Relaxed point defects in ZrAu4 (I4/m)

Each is one defect in a periodic cell, named by the atoms that it adds and removes. Nearby atoms may have rearranged, and its site needn't be the most stable one. Unless it was free, the lattice is the bulk crystal's, which may come from another functional.

One interstitial H atom (Au8HZr2), relaxed in r2SCAN with the lattice free:
11
Lattice="3.1763 -3.5005 1.8629 2.6357 3.3866 2.546 -3.4143 4.3477 7.3353" pbc="T T T"
Au 2.006 0.478 1.907
Zr 2.272 3.402 2.792
H 1.951 1.413 3.48
Au 2.775 -1.301 4.173
Zr 0.339 0.347 4.435
Au 3.06 1.523 5.039
Au 0.6 3.164 5.205
Au 1.198 1.29 7.216
Au 0.553 5.32 7.175
Au -1.323 2.782 7.365
Au 1.187 3.34 9.247
